Relaxed structures from a DFT study of the reaction O-H* + Ta(NMe2)5 → O-Ta(NMe2)4* + HNMe2 (first ligand exchange) on hydroxylated α-Al2O3(0001), with 15.3 bridging OH per nm²

They can include metastable forms and reference structures, such as a clean host or a free molecule. Learned potentials proposed many of the starting structures, and made any amorphous part.

A slab (Al49C8H44N4O84Ta), relaxed in r2SCAN+rVV10 with the first 35 atoms held:
190
Lattice="12.5758 0 0 -6.2879 10.891 0 0 0 27.5" pbc="T T F"
Al 0.001 0 6
Al 8.085 1.556 6
Al 3.594 3.112 6
Al -0.897 4.668 6
Al 7.187 6.224 6
Al 2.696 7.78 6
Al -1.796 9.335 6
O 11.002 0.59 6.137
O 1.299 1.069 6.137
O 3.871 1.453 6.137
O 6.511 2.146 6.137
O 9.383 2.625 6.137
O -0.621 3.009 6.137
O 2.019 3.702 6.137
O 4.892 4.181 6.137
O 7.464 4.565 6.137
O -2.472 5.258 6.137
O 0.401 5.737 6.137
O 2.972 6.121 6.137
O 5.612 6.814 6.137
O -4.091 7.293 6.137
O -1.519 7.677 6.137
O 1.121 8.369 6.137
O 3.994 8.848 6.137
O 6.565 9.233 6.137
O -3.37 9.925 6.137
O -0.498 10.404 6.137
O 2.074 10.789 6.137
Al 5.391 1.038 7.002
Al 0.899 2.594 7.002
Al 8.984 4.149 7.002
Al 4.492 5.705 7.002
Al 0.001 7.261 7.002
Al -4.491 8.817 7.002
Al 3.594 10.373 7.002
Al 2.695 0.518 7.279
Al 10.78 2.074 7.279
Al 6.29 3.632 7.28
Al 1.798 5.189 7.284
Al -2.695 6.742 7.279
Al 5.389 8.298 7.284
Al 0.9 9.854 7.281
O 4.278 0.065 8.278
O 6.79 0.56 8.276
O 9.599 0.932 8.277
O -0.214 1.622 8.278
O 2.299 2.116 8.277
O 5.108 2.489 8.277
O 7.87 3.177 8.278
O 10.383 3.67 8.273
O 0.618 4.047 8.28
O 3.373 4.735 8.29
O 5.888 5.224 8.274
O 8.699 5.6 8.275
O -1.11 6.288 8.28
O 1.402 6.787 8.287
O 4.198 7.149 8.293
O 6.969 7.845 8.275
O -3.091 8.339 8.272
O -0.277 8.712 8.282
O 2.472 9.4 8.286
O 4.991 9.894 8.275
O -4.774 10.269 8.276
Al 8.09 1.555 9.149
Al 3.598 3.108 9.145
Al -0.897 4.664 9.143
Al 7.183 6.221 9.147
Al -1.794 9.333 9.143
Al 2.692 7.786 9.178
Al 6.288 10.888 9.151
Al 5.396 1.036 9.608
Al 0.896 2.589 9.607
Al 8.981 4.151 9.607
Al 4.481 5.711 9.621
Al 0.002 7.262 9.614
Al -4.496 8.819 9.607
Al 3.593 10.37 9.614
O -1.524 7.905 10.448
O 8.361 0.123 10.462
O 11.188 0.484 10.464
O 1.115 0.964 10.461
O 3.875 1.673 10.457
O 6.702 2.036 10.461
O 9.201 2.523 10.463
O -0.618 3.238 10.454
O 2.205 3.574 10.477
O 4.705 4.076 10.466
O 7.466 4.789 10.459
O -2.283 5.147 10.453
O 0.234 5.646 10.478
O 2.934 6.327 10.514
O 5.804 6.7 10.451
O 8.301 7.188 10.452
O 1.3 8.231 10.519
O 3.799 8.738 10.453
O 6.564 9.461 10.456
O -3.185 9.816 10.459
O -0.677 10.299 10.463
Al 2.696 0.515 11.377
Al 10.786 2.081 11.384
Al 6.302 3.633 11.38
Al 1.796 5.137 11.398
Al -2.699 6.745 11.368
Al 5.393 8.303 11.391
Al 0.909 9.851 11.389
Al 12.557 0.025 11.725
Al 8.068 1.579 11.719
Al 3.591 3.117 11.712
Al -0.914 4.699 11.705
Al 7.164 6.253 11.717
Al -1.817 9.354 11.706
Al 2.69 7.773 11.785
O 5.132 2.647 12.55
O 4.272 7.334 12.503
O 6.937 0.446 12.607
H 4.832 0.597 12.634
O 9.609 1.113 12.568
O -0.416 1.554 12.622
O 2.457 1.999 12.605
O 7.666 3.099 12.627
O -2.033 3.569 12.605
O 0.619 4.282 12.576
O 3.194 4.661 12.623
O 6.039 5.113 12.595
H 3.952 5.276 12.582
O 8.708 5.769 12.558
O -1.322 6.236 12.576
H -0.604 6.887 12.622
O 6.789 7.782 12.609
O -2.948 8.231 12.595
H 7.547 8.39 12.626
O -0.279 8.869 12.563
O 2.3 9.348 12.608
O 5.131 9.797 12.585
H 3.065 9.952 12.601
O -4.762 10.445 12.562
O -2.211 10.875 12.622
H 0.336 2.169 12.658
H 8.416 3.716 12.655
O 1.742 6.728 13.029
H 7.319 0.19 13.449
H 2.839 1.663 13.419
H -1.623 3.279 13.425
H 6.405 4.848 13.442
H -2.571 7.946 13.431
H 5.43 9.489 13.443
H 9.778 1.372 13.474
H 5.335 2.86 13.46
H 0.606 4.624 13.5
H 8.87 6.035 13.463
H 4.3 7.414 13.485
H -0.194 9.17 13.468
H -4.606 10.676 13.477
H 3.468 3.295 14.371
H 1.32 9.255 14.524
Ta 2.108 6.318 14.848
H -1.678 5.152 14.853
H 6.038 7.226 15.03
H 3.324 9.378 14.97
H -0.966 6.736 15.153
N 3.936 7.361 15.193
H -0.475 3.211 15.254
N 0.404 5.135 15.257
H 5.211 5.69 15.308
C 3.664 3.524 15.409
C -0.93 5.69 15.449
H 1.272 3.221 15.45
C 0.886 9.069 15.507
H 5.003 9.167 15.456
H -0.205 9.251 15.484
H 4.758 3.526 15.579
C 5.206 6.747 15.565
C 3.987 8.765 15.579
C 0.365 3.757 15.714
N 3.086 4.796 15.735
N 1.166 7.716 15.926
H 3.261 2.717 16.041
H 1.308 9.807 16.205
H -1.232 5.612 16.505
H 5.406 6.842 16.644
H 3.725 8.914 16.639
H 0.214 3.686 16.804
C 3.152 5.034 17.164
C 0.752 7.512 17.299
H 2.921 6.075 17.41
H 4.167 4.848 17.54
H -0.262 7.905 17.458
H 0.742 6.452 17.553
H 2.461 4.385 17.722
H 1.418 8.033 18.005

A slab (Al49C8H44N4O84Ta), relaxed in r2SCAN+rVV10 with the first 35 atoms held:
190
Lattice="12.5758 0 0 -6.2879 10.891 0 0 0 27.5" pbc="T T F"
Al 0.001 0 6
Al 8.085 1.556 6
Al 3.594 3.112 6
Al -0.897 4.668 6
Al 7.187 6.224 6
Al 2.696 7.78 6
Al -1.796 9.335 6
O 11.002 0.59 6.137
O 1.299 1.069 6.137
O 3.871 1.453 6.137
O 6.511 2.146 6.137
O 9.383 2.625 6.137
O -0.621 3.009 6.137
O 2.019 3.702 6.137
O 4.892 4.181 6.137
O 7.464 4.565 6.137
O -2.472 5.258 6.137
O 0.401 5.737 6.137
O 2.972 6.121 6.137
O 5.612 6.814 6.137
O -4.091 7.293 6.137
O -1.519 7.677 6.137
O 1.121 8.369 6.137
O 3.994 8.848 6.137
O 6.565 9.233 6.137
O -3.37 9.925 6.137
O -0.498 10.404 6.137
O 2.074 10.789 6.137
Al 5.391 1.038 7.002
Al 0.899 2.594 7.002
Al 8.984 4.149 7.002
Al 4.492 5.705 7.002
Al 0.001 7.261 7.002
Al -4.491 8.817 7.002
Al 3.594 10.373 7.002
Al 2.695 0.519 7.278
Al 10.78 2.074 7.279
Al 6.29 3.631 7.28
Al 1.798 5.189 7.283
Al -2.695 6.742 7.279
Al 5.389 8.298 7.285
Al 0.9 9.855 7.281
O 4.277 0.066 8.276
O 6.79 0.561 8.275
O 9.601 0.933 8.275
O -0.215 1.62 8.278
O 2.299 2.113 8.273
O 5.107 2.49 8.276
O 7.87 3.178 8.276
O 10.383 3.672 8.272
O 0.617 4.046 8.278
O 3.373 4.738 8.29
O 5.888 5.228 8.276
O 8.7 5.602 8.273
O -1.109 6.288 8.28
O 1.405 6.784 8.287
O 4.198 7.15 8.298
O 6.966 7.844 8.28
O -3.092 8.338 8.274
O -0.279 8.711 8.28
O 2.474 9.4 8.287
O 4.991 9.893 8.278
O -4.776 10.267 8.277
Al 8.091 1.556 9.146
Al 3.596 3.107 9.146
Al -0.896 4.664 9.146
Al 7.185 6.22 9.146
Al -1.796 9.335 9.144
Al 2.691 7.787 9.178
Al -6.287 10.888 9.152
Al 5.393 1.038 9.607
Al 0.896 2.588 9.606
Al 8.986 4.152 9.605
Al 4.479 5.709 9.623
Al 0 7.26 9.61
Al -4.496 8.822 9.61
Al 3.594 10.37 9.614
O -0.623 3.236 10.448
O 7.469 4.792 10.449
O 8.361 0.129 10.451
O 11.187 0.481 10.467
O 1.115 0.963 10.461
O 3.877 1.672 10.459
O 6.699 2.036 10.46
O 9.2 2.525 10.46
O 2.211 3.573 10.457
O 4.709 4.075 10.461
O -2.281 5.15 10.455
O 0.233 5.647 10.478
O 2.945 6.334 10.54
O 5.787 6.701 10.477
O 8.297 7.188 10.454
O -1.522 7.904 10.456
O 1.297 8.234 10.499
O 3.804 8.735 10.465
O 6.563 9.459 10.464
O -3.184 9.819 10.458
O -0.679 10.3 10.458
Al 2.7 0.517 11.387
Al 10.783 2.083 11.383
Al 6.302 3.631 11.369
Al 1.795 5.124 11.399
Al -2.696 6.745 11.373
Al 5.387 8.305 11.398
Al 0.906 9.859 11.376
Al -0.018 0.031 11.723
Al 8.066 1.577 11.718
Al 3.592 3.118 11.715
Al -0.908 4.692 11.713
Al 7.17 6.254 11.713
Al -1.813 9.36 11.709
Al 2.661 7.779 11.783
O 0.625 4.257 12.545
O 6.938 0.448 12.605
O 9.61 1.11 12.563
O -0.416 1.561 12.618
O 2.452 2.001 12.59
H 0.33 2.185 12.634
O 5.129 2.655 12.561
O 7.674 3.101 12.62
O -2.043 3.571 12.597
H 8.436 3.706 12.636
O 3.177 4.644 12.614
O 6.07 5.1 12.589
H 3.916 5.273 12.607
O 8.714 5.774 12.559
O -1.313 6.232 12.593
H -0.584 6.874 12.571
O 4.234 7.362 12.606
O 6.777 7.774 12.621
O -2.965 8.24 12.571
H 7.531 8.388 12.631
O -0.272 8.877 12.561
O 2.28 9.356 12.567
O 5.147 9.795 12.613
H 3.035 9.965 12.601
O -4.766 10.445 12.569
O -2.213 10.873 12.626
H 4.826 0.6 12.654
O 1.662 6.752 12.993
H 7.338 0.164 13.431
H 2.799 1.745 13.447
H -1.659 3.308 13.438
H 6.503 4.779 13.384
H 5.536 9.504 13.442
H 9.775 1.37 13.469
H 5.296 2.914 13.467
H 0.758 4.494 13.504
H 8.875 6.026 13.468
H 4.26 7.766 13.481
H -2.671 8.023 13.457
H -0.137 9.168 13.463
H -4.603 10.704 13.476
H 4.917 5.739 14.329
H -1.224 7.308 14.46
H 2.828 10.405 14.848
H 1.078 2.664 14.932
Ta 1.855 6.617 14.872
H -1.159 5.283 15.042
H 2.605 3.543 15.11
H 1.249 9.627 15.073
H 4.777 4.214 15.226
N 0.884 4.749 15.183
C 4.699 5.315 15.304
H -0.859 3.578 15.37
N 2.906 8.36 15.382
C 2.273 9.666 15.442
C 1.575 3.495 15.455
C -1.041 7.717 15.451
H -1.272 8.797 15.45
H 4.775 9.336 15.5
C -0.508 4.599 15.584
N 3.398 5.711 15.764
N 0.327 7.484 15.848
H 4.814 7.611 15.893
H 5.487 5.634 16.003
C 4.218 8.513 15.979
H -1.75 7.244 16.147
H 1.568 3.248 16.528
H 2.245 10.04 16.479
H -0.655 4.754 16.664
H 4.156 8.784 17.047
C 3.23 5.484 17.183
C 0.505 7.831 17.246
H 3.536 4.465 17.456
H 2.182 5.591 17.48
H 1.562 7.842 17.517
H 0.098 8.831 17.45
H 3.831 6.186 17.782
H -0.018 7.124 17.907

A slab (Al49C8H44N4O84Ta), relaxed in r2SCAN+rVV10 with the first 35 atoms held:
190
Lattice="12.5758 0 0 -6.2879 10.891 0 0 0 27.5" pbc="T T F"
Al 0.001 0 6
Al 8.085 1.556 6
Al 3.594 3.112 6
Al -0.897 4.668 6
Al 7.187 6.224 6
Al 2.696 7.78 6
Al -1.796 9.335 6
O 11.002 0.59 6.137
O 1.299 1.069 6.137
O 3.871 1.453 6.137
O 6.511 2.146 6.137
O 9.383 2.625 6.137
O -0.621 3.009 6.137
O 2.019 3.702 6.137
O 4.892 4.181 6.137
O 7.464 4.565 6.137
O -2.472 5.258 6.137
O 0.401 5.737 6.137
O 2.972 6.121 6.137
O 5.612 6.814 6.137
O -4.091 7.293 6.137
O -1.519 7.677 6.137
O 1.121 8.369 6.137
O 3.994 8.848 6.137
O 6.565 9.233 6.137
O -3.37 9.925 6.137
O -0.498 10.404 6.137
O 2.074 10.788 6.137
Al 5.39 1.038 7.002
Al 0.899 2.594 7.002
Al 8.984 4.149 7.002
Al 4.492 5.705 7.002
Al 0.001 7.261 7.002
Al -4.49 8.817 7.002
Al 3.594 10.373 7.002
Al 2.695 0.519 7.284
Al 10.78 2.072 7.281
Al 6.29 3.63 7.281
Al 1.799 5.186 7.282
Al -2.696 6.743 7.277
Al 5.39 8.299 7.282
Al 0.9 9.856 7.279
O 4.276 0.07 8.28
O 6.789 0.559 8.275
O 9.599 0.931 8.275
O -0.214 1.623 8.281
O 2.296 2.127 8.297
O 5.11 2.495 8.287
O 7.87 3.174 8.28
O 10.382 3.668 8.275
O 0.621 4.045 8.29
O 3.377 4.724 8.289
O 5.887 5.221 8.281
O 8.697 5.597 8.274
O -1.12 6.291 8.27
O 1.4 6.781 8.276
O 4.205 7.15 8.28
O 6.97 7.843 8.277
O -3.092 8.341 8.273
O -0.285 8.714 8.276
O 2.479 9.399 8.276
O 4.993 9.893 8.275
O -4.774 10.27 8.277
Al -0.907 4.669 9.139
Al 7.187 6.22 9.146
Al -1.798 9.339 9.148
Al 0.001 -0.001 9.153
Al 8.089 1.549 9.151
Al 3.607 3.109 9.175
Al 2.695 7.78 9.155
Al 5.392 1.04 9.617
Al 0.9 2.595 9.62
Al 8.973 4.142 9.61
Al 4.492 5.703 9.612
Al -0.008 7.278 9.595
Al -4.493 8.817 9.608
Al 3.594 10.364 9.611
O 0.176 5.637 10.427
O 8.311 7.182 10.45
O 8.366 0.115 10.458
O 11.188 0.47 10.464
O 1.113 0.966 10.467
O 3.867 1.686 10.459
O 6.701 2.032 10.465
O 9.203 2.514 10.461
O -0.62 3.232 10.469
O 2.21 3.618 10.544
O 4.683 4.097 10.514
O 7.46 4.783 10.462
O -2.298 5.14 10.462
O 2.967 6.304 10.466
O 5.804 6.694 10.462
O -1.518 7.903 10.456
O 1.312 8.243 10.458
O 3.807 8.727 10.453
O 6.565 9.455 10.455
O -3.181 9.813 10.46
O -0.674 10.297 10.463
Al 1.711 5.22 11.315
Al 2.702 0.515 11.377
Al 10.78 2.059 11.384
Al 6.291 3.625 11.408
Al -2.687 6.747 11.377
Al 5.395 8.29 11.391
Al 0.92 9.835 11.383
Al 8.064 1.57 11.722
Al -0.949 4.678 11.71
Al 7.193 6.242 11.708
Al 2.707 7.765 11.739
Al -1.804 9.359 11.717
Al 6.264 10.887 11.729
Al 3.595 3.141 11.785
O 1.587 6.605 12.544
O 6.961 0.422 12.615
H 4.816 0.616 12.65
O 9.608 1.096 12.566
O -0.42 1.531 12.616
O 2.453 1.97 12.6
H 0.348 2.125 12.6
O 5.15 2.636 12.551
O 7.679 3.1 12.616
O -2.044 3.545 12.617
H 8.436 3.709 12.642
O 0.61 4.256 12.574
O 6.053 5.137 12.613
O 8.726 5.766 12.56
O -1.313 6.213 12.609
H 4.472 6.404 12.619
H -0.568 6.838 12.614
O 4.249 7.346 12.586
O 6.804 7.775 12.583
O -2.933 8.226 12.599
H 7.55 8.397 12.609
O -0.267 8.864 12.568
O 2.287 9.295 12.611
O 5.119 9.763 12.583
H 3.053 9.894 12.648
O -4.762 10.422 12.555
O -2.211 10.874 12.617
O 3.266 4.481 13.071
H 7.382 0.132 13.428
H 2.825 1.66 13.431
H -1.635 3.264 13.44
H 0.69 4.706 13.42
H -2.548 7.944 13.432
H 5.376 9.411 13.438
H 9.767 1.359 13.472
H 5.231 2.923 13.483
H 6.403 4.833 13.456
H 8.88 6.019 13.47
H 1.721 6.359 13.488
H -0.117 9.165 13.465
H -4.591 10.638 13.471
H 0.879 2.788 14.345
H 5.756 6.933 14.344
H 5.57 1.259 14.839
Ta 3.395 4.586 14.93
H 2.971 7.72 14.943
H 1.237 7.989 15.002
H 7.09 3.058 15.125
H 3.859 1.453 15.228
N 1.814 5.97 15.248
H -0.282 6.278 15.22
H 1.344 1.382 15.306
C 1.138 2.466 15.347
N 4.99 3.241 15.326
C 5.553 6.935 15.408
C 2.057 7.4 15.437
C 4.86 1.797 15.483
H 0.217 4.639 15.649
C 6.345 3.583 15.739
H 6.526 4.653 15.654
H 5.21 7.948 15.678
C 0.479 5.688 15.754
N 4.563 5.957 15.78
N 2.282 3.188 15.855
H 0.257 2.584 15.998
H 6.498 6.771 15.952
H 5.068 1.49 16.52
H 2.109 7.659 16.505
H 6.528 3.296 16.788
H 0.391 5.946 16.823
C 2.526 2.832 17.238
C 4.366 5.925 17.216
H 2.49 1.742 17.369
H 3.477 5.344 17.488
H 3.511 3.168 17.565
H 4.206 6.937 17.609
H 5.23 5.489 17.739
H 1.767 3.267 17.906

A slab (Al49C8H44N4O84Ta), relaxed in r2SCAN+rVV10 with the first 35 atoms held:
190
Lattice="12.5758 0 0 -6.2879 10.891 0 0 0 27.5" pbc="T T F"
Al 0.001 0 6
Al 8.085 1.556 6
Al 3.594 3.112 6
Al -0.897 4.668 6
Al 7.187 6.224 6
Al 2.696 7.78 6
Al -1.796 9.335 6
O 11.002 0.59 6.137
O 1.299 1.069 6.137
O 3.871 1.453 6.137
O 6.511 2.146 6.137
O 9.383 2.625 6.137
O -0.621 3.009 6.137
O 2.019 3.702 6.137
O 4.892 4.181 6.137
O 7.464 4.565 6.137
O -2.472 5.258 6.137
O 0.401 5.737 6.137
O 2.972 6.121 6.137
O 5.612 6.814 6.137
O -4.091 7.293 6.137
O -1.519 7.677 6.137
O 1.121 8.369 6.137
O 3.994 8.848 6.137
O 6.565 9.233 6.137
O -3.37 9.925 6.137
O -0.498 10.404 6.137
O 2.074 10.789 6.137
Al 5.391 1.038 7.002
Al 0.899 2.594 7.002
Al 8.984 4.149 7.002
Al 4.492 5.705 7.002
Al 0.001 7.261 7.002
Al -4.491 8.817 7.002
Al 3.594 10.373 7.002
Al 2.695 0.52 7.288
Al 10.779 2.071 7.28
Al 6.288 3.628 7.284
Al 1.801 5.185 7.279
Al -2.698 6.744 7.275
Al 5.392 8.299 7.28
Al 0.901 9.857 7.277
O 4.275 0.073 8.284
O 6.789 0.556 8.274
O 9.599 0.93 8.276
O -0.213 1.623 8.281
O 2.297 2.127 8.305
O 5.109 2.494 8.297
O 7.87 3.173 8.28
O 10.38 3.666 8.271
O 0.622 4.048 8.291
O 3.38 4.719 8.292
O 5.888 5.215 8.286
O 8.696 5.596 8.276
O -1.124 6.293 8.262
O 1.398 6.784 8.272
O 4.208 7.151 8.268
O 6.975 7.845 8.271
O -3.09 8.342 8.273
O -0.285 8.716 8.28
O 2.476 9.397 8.276
O 4.994 9.893 8.275
O -4.772 10.271 8.276
Al -0.916 4.668 9.126
Al 7.189 6.227 9.149
Al 2.704 7.778 9.142
Al 8.086 1.546 9.151
Al 3.607 3.105 9.201
Al -1.805 9.345 9.151
Al -6.283 10.889 9.156
Al 5.39 1.04 9.628
Al 0.9 2.582 9.621
Al 8.965 4.14 9.613
Al 4.508 5.694 9.608
Al -0.019 7.295 9.58
Al -4.488 8.817 9.611
Al 3.598 10.366 9.61
O 0.157 5.664 10.406
O 2.972 6.304 10.431
O 5.812 6.711 10.433
O 8.311 7.18 10.45
O 3.81 8.727 10.445
O 8.369 0.107 10.458
O 11.19 0.47 10.463
O 1.115 0.958 10.469
O 3.868 1.682 10.489
O 6.708 2.031 10.462
O 9.205 2.513 10.464
O -0.619 3.236 10.458
O 2.218 3.623 10.544
O 4.664 4.09 10.545
O 7.453 4.781 10.466
O -2.299 5.137 10.456
O -1.523 7.9 10.455
O 1.315 8.217 10.479
O 6.571 9.456 10.455
O -3.18 9.811 10.464
O -0.668 10.288 10.467
Al 1.686 5.23 11.204
Al 2.703 0.507 11.413
Al 10.784 2.057 11.386
Al 6.293 3.635 11.414
Al -2.694 6.74 11.379
Al 5.41 8.292 11.384
Al 0.928 9.825 11.383
Al 8.069 1.566 11.72
Al -0.956 4.674 11.698
Al 7.187 6.237 11.72
Al 2.736 7.761 11.723
Al -1.798 9.342 11.718
Al 6.27 10.888 11.734
Al 3.582 3.13 11.86
O 5.179 2.598 12.549
O 0.634 4.278 12.507
O 6.01 5.148 12.538
O 8.731 5.749 12.54
O 6.969 0.402 12.609
H 4.829 0.59 12.622
O 9.61 1.095 12.568
O -0.417 1.532 12.612
O 2.424 1.955 12.593
H 0.36 2.115 12.622
O 7.658 3.079 12.632
O -2.029 3.542 12.623
O -1.307 6.203 12.611
H 4.558 6.414 12.605
O 1.749 6.501 12.61
H -0.598 6.866 12.633
O 4.275 7.341 12.559
O 6.805 7.769 12.594
O -2.934 8.216 12.595
H 7.554 8.386 12.625
O -0.252 8.826 12.562
O 2.293 9.271 12.618
O 5.119 9.763 12.577
O -4.764 10.412 12.573
O -2.197 10.849 12.621
H 8.389 3.715 12.693
H 3.061 9.866 12.666
H 0.712 4.806 13.303
H 2.332 6.122 13.282
H 7.393 0.106 13.418
H 5.543 2.704 13.43
H -1.603 3.253 13.434
O 3.313 4.302 13.365
H -2.594 7.942 13.449
H 5.371 9.405 13.432
H 9.769 1.364 13.472
H 2.561 1.841 13.549
H 5.832 5.128 13.496
H 8.889 5.932 13.465
H -0.089 9.1 13.465
H -4.586 10.648 13.484
H 0.847 3.264 14.39
H 4.698 1.136 14.635
H 5.73 7.455 14.781
H 7.348 5.934 14.912
H 6.423 1.391 14.985
H 1.018 5.554 14.99
H 0.486 1.727 15.15
Ta 3.748 4.081 15.172
C 1.007 2.685 15.294
H 7.064 4.222 15.265
N 5.35 5.457 15.34
H 4.08 7.156 15.318
C 5.406 1.446 15.402
N 2.427 2.482 15.539
C 6.774 5.236 15.538
C 5.12 6.894 15.498
H 1.554 7.054 15.749
N 5.124 2.783 15.895
C 1.425 5.973 15.909
H 0.521 3.195 16.142
H 5.352 0.706 16.213
N 2.675 5.344 16.281
H 2.03 0.633 16.483
H 5.4 7.225 16.512
H 7.087 5.43 16.577
C 2.523 1.596 16.684
H 0.665 5.837 16.69
H 3.552 1.401 16.963
H 6.88 2.805 17.084
C 5.798 2.981 17.164
H 5.655 3.993 17.537
H 2.015 2.026 17.564
C 3.099 5.788 17.593
H 3.172 6.884 17.638
H 4.078 5.381 17.845
H 5.411 2.279 17.918
H 2.385 5.47 18.364
